Relaxed crystal structures

Li2TaNbO4 (P-6m2), relaxed in r2SCAN:
{"group": "P-6m2", "cell": {"a": 2.897, "c": 10.45}, "sites": [["Nb", "1c", "1/3", "2/3", 0], ["Ta", "1f", "2/3", "1/3", 0.5], ["Li", "2g", 0, 0, 0.2496], ["O", "2i", "2/3", "1/3", 0.1268], ["O", "2h", "1/3", "2/3", 0.3725]]}

Li2TaNbO4 (Pmma), relaxed in r2SCAN:
{"group": "Pmma", "cell": {"a": 10.443, "b": 2.898, "c": 5.02}, "sites": [["Nb", "2e", 0.25, 0, 0.3316], ["Ta", "2f", 0.25, 0.5, 0.8352], ["Li", "2a", 0, 0, 0], ["Li", "2d", 0, 0.5, 0.5], ["O", "4i", 0.123, 0, 0.6707], ["O", "4j", 0.1226, 0.5, 0.1624]]}

Na2TaNbO4 (P-6m2), relaxed in r2SCAN:
{"group": "P-6m2", "cell": {"a": 2.948, "c": 11.513}, "sites": [["Nb", "1c", "1/3", "2/3", 0], ["Ta", "1f", "2/3", "1/3", 0.5], ["Na", "2g", 0, 0, 0.2497], ["O", "2i", "2/3", "1/3", 0.1134], ["O", "2h", "1/3", "2/3", 0.3861]]}

K2TaNbO4 (P-6m2), relaxed in r2SCAN:
{"group": "P-6m2", "cell": {"a": 3.001, "c": 12.895}, "sites": [["Nb", "1c", "1/3", "2/3", 0], ["Ta", "1f", "2/3", "1/3", 0.5], ["K", "2g", 0, 0, 0.2499], ["O", "2i", "2/3", "1/3", 0.0995], ["O", "2h", "1/3", "2/3", 0.4001]]}

Na2TaNbO4 (Pmma), relaxed in r2SCAN:
{"group": "Pmma", "cell": {"a": 11.509, "b": 2.95, "c": 5.111}, "sites": [["Nb", "2e", 0.25, 0, 0.3313], ["Ta", "2f", 0.25, 0.5, 0.8355], ["Na", "2a", 0, 0, 0], ["Na", "2d", 0, 0.5, 0.5], ["O", "4i", 0.1366, 0, 0.6712], ["O", "4j", 0.1361, 0.5, 0.162]]}

CaTaNbO4 (Pmc21), relaxed in r2SCAN:
{"group": "Pmc2_1", "cell": {"a": 5.943, "b": 5.826, "c": 5.079}, "sites": [["Nb", "2a", 0, 0.1269, 0], ["Ta", "2a", 0, 0.6244, -0.0082], ["Ca", "2b", 0.5, 0.1794, 0.6575], ["O", "4c", 0.227, 0.1217, 0.3349], ["O", "4c", 0.2141, 0.6192, 0.3238]]}

SrTaNbO4 (Pmc21), relaxed in r2SCAN:
{"group": "Pmc2_1", "cell": {"a": 6.287, "b": 5.856, "c": 5.102}, "sites": [["Nb", "2a", 0, 0.1268, 0], ["Ta", "2a", 0, 0.6253, -0.0062], ["Sr", "2b", 0.5, 0.1926, 0.6534], ["O", "4c", 0.213, 0.1233, 0.3324], ["O", "4c", 0.2021, 0.6159, 0.328]]}

SrTaNbO4 (Pmc21), relaxed in HSE06:
{"group": "Pmc2_1", "cell": {"a": 6.271, "b": 5.841, "c": 5.087}, "sites": [["Nb", "2a", 0, 0.1265, 0], ["Ta", "2a", 0, 0.6253, -0.0062], ["Sr", "2b", 0.5, 0.1942, 0.6517], ["O", "4c", 0.2118, 0.1232, 0.3325], ["O", "4c", 0.2016, 0.617, 0.3279]]}

MgTaNbO4 (Pmma), relaxed in HSE06:
{"group": "Pmma", "cell": {"a": 10.631, "b": 2.924, "c": 4.98}, "sites": [["Nb", "2e", 0.25, 0, 0.3405], ["Ta", "2f", 0.25, 0.5, 0.8362], ["Mg", "2a", 0, 0, 0], ["O", "4i", 0.1297, 0, 0.6854], ["O", "4j", 0.1228, 0.5, 0.1569]]}

Na2CaTa2Nb2O8 (Amm2), relaxed in HSE06:
{"group": "Amm2", "cell": {"a": 5.83, "b": 5.841, "c": 10.207}, "sites": [["Ta", "2a", 0, 0, 0], ["Ta", "2a", 0, 0, 0.502], ["Nb", "4d", 0, 0.2525, 0.2489], ["Ca", "2b", 0.5, 0, 0.3329], ["Na", "4e", 0.5, 0.2494, 0.5835], ["O", "4c", 0.227, 0, 0.1653], ["O", "4c", 0.2194, 0, 0.6631], ["O", "8f", 0.2221, 0.2467, 0.4191]]}

Na2CaTa2Nb2O8 (Amm2), relaxed in r2SCAN:
{"group": "Amm2", "cell": {"a": 5.823, "b": 5.856, "c": 10.238}, "sites": [["Ta", "2a", 0, 0, 0], ["Ta", "2a", 0, 0, 0.502], ["Nb", "4d", 0, 0.2526, 0.249], ["Ca", "2b", 0.5, 0, 0.3329], ["Na", "4e", 0.5, 0.2494, 0.5834], ["O", "4c", 0.2289, 0, 0.165], ["O", "4c", 0.2216, 0, 0.6628], ["O", "8f", 0.2236, 0.2469, 0.4194]]}

Na2TaNbO4 (P-6m2), relaxed in HSE06:
{"group": "P-6m2", "cell": {"a": 2.937, "c": 11.637}, "sites": [["Nb", "1a", 0, 0, 0], ["Ta", "1b", 0, 0, 0.5], ["Na", "2i", "2/3", "1/3", 0.2494], ["O", "2h", "1/3", "2/3", 0.1111], ["O", "2h", "1/3", "2/3", 0.3878]]}

Na2SrTa2Nb2O8 (Amm2), relaxed in HSE06:
{"group": "Amm2", "cell": {"a": 5.984, "b": 5.858, "c": 10.267}, "sites": [["Ta", "2a", 0, 0, 0], ["Ta", "2a", 0, 0, 0.5023], ["Nb", "4d", 0, 0.253, 0.2482], ["Sr", "2b", 0.5, 0, 0.3326], ["Na", "4e", 0.5, 0.2503, 0.5826], ["O", "4c", 0.22, 0, 0.162], ["O", "4c", 0.2159, 0, 0.6623], ["O", "8f", 0.2144, 0.25, 0.4205]]}

Na2CaTa2Nb2O8 (Pbcm), relaxed in r2SCAN:
{"group": "Pbcm", "cell": {"a": 5.865, "b": 5.095, "c": 23.388}, "sites": [["Nb", "8e", 0.1258, 0.5867, 0.1234], ["Ta", "8e", 0.6245, 0.5804, 0.1232], ["Na", "4c", 0.1246, 0.25, 0], ["Na", "4c", 0.6264, 0.25, 0], ["Ca", "4d", 0.1791, 0.2464, 0.25], ["O", "8e", 0.1278, 0.9215, 0.0671], ["O", "8e", 0.6215, 0.9122, 0.0672], ["O", "8e", 0.1225, 0.9223, 0.1809], ["O", "8e", 0.6194, 0.9118, 0.1773]]}

Na2CaTa2Nb2O8 (P2/m), relaxed in r2SCAN:
{"group": "P2/m", "cell": {"a": 11.61, "b": 2.969, "c": 5.065, "beta": 89.64}, "sites": [["Nb", "2m", 0.2503, 0, 0.3351], ["Ta", "2n", 0.2535, 0.5, 0.8353], ["Ca", "1a", 0, 0, 0], ["Na", "1d", 0.5, 0, 0], ["Na", "1h", 0.5, 0.5, 0.5], ["O", "2m", 0.1431, 0, 0.6799], ["O", "2n", 0.1368, 0.5, 0.1604], ["O", "2m", 0.3654, 0, 0.6699], ["O", "2n", 0.3642, 0.5, 0.1643]]}
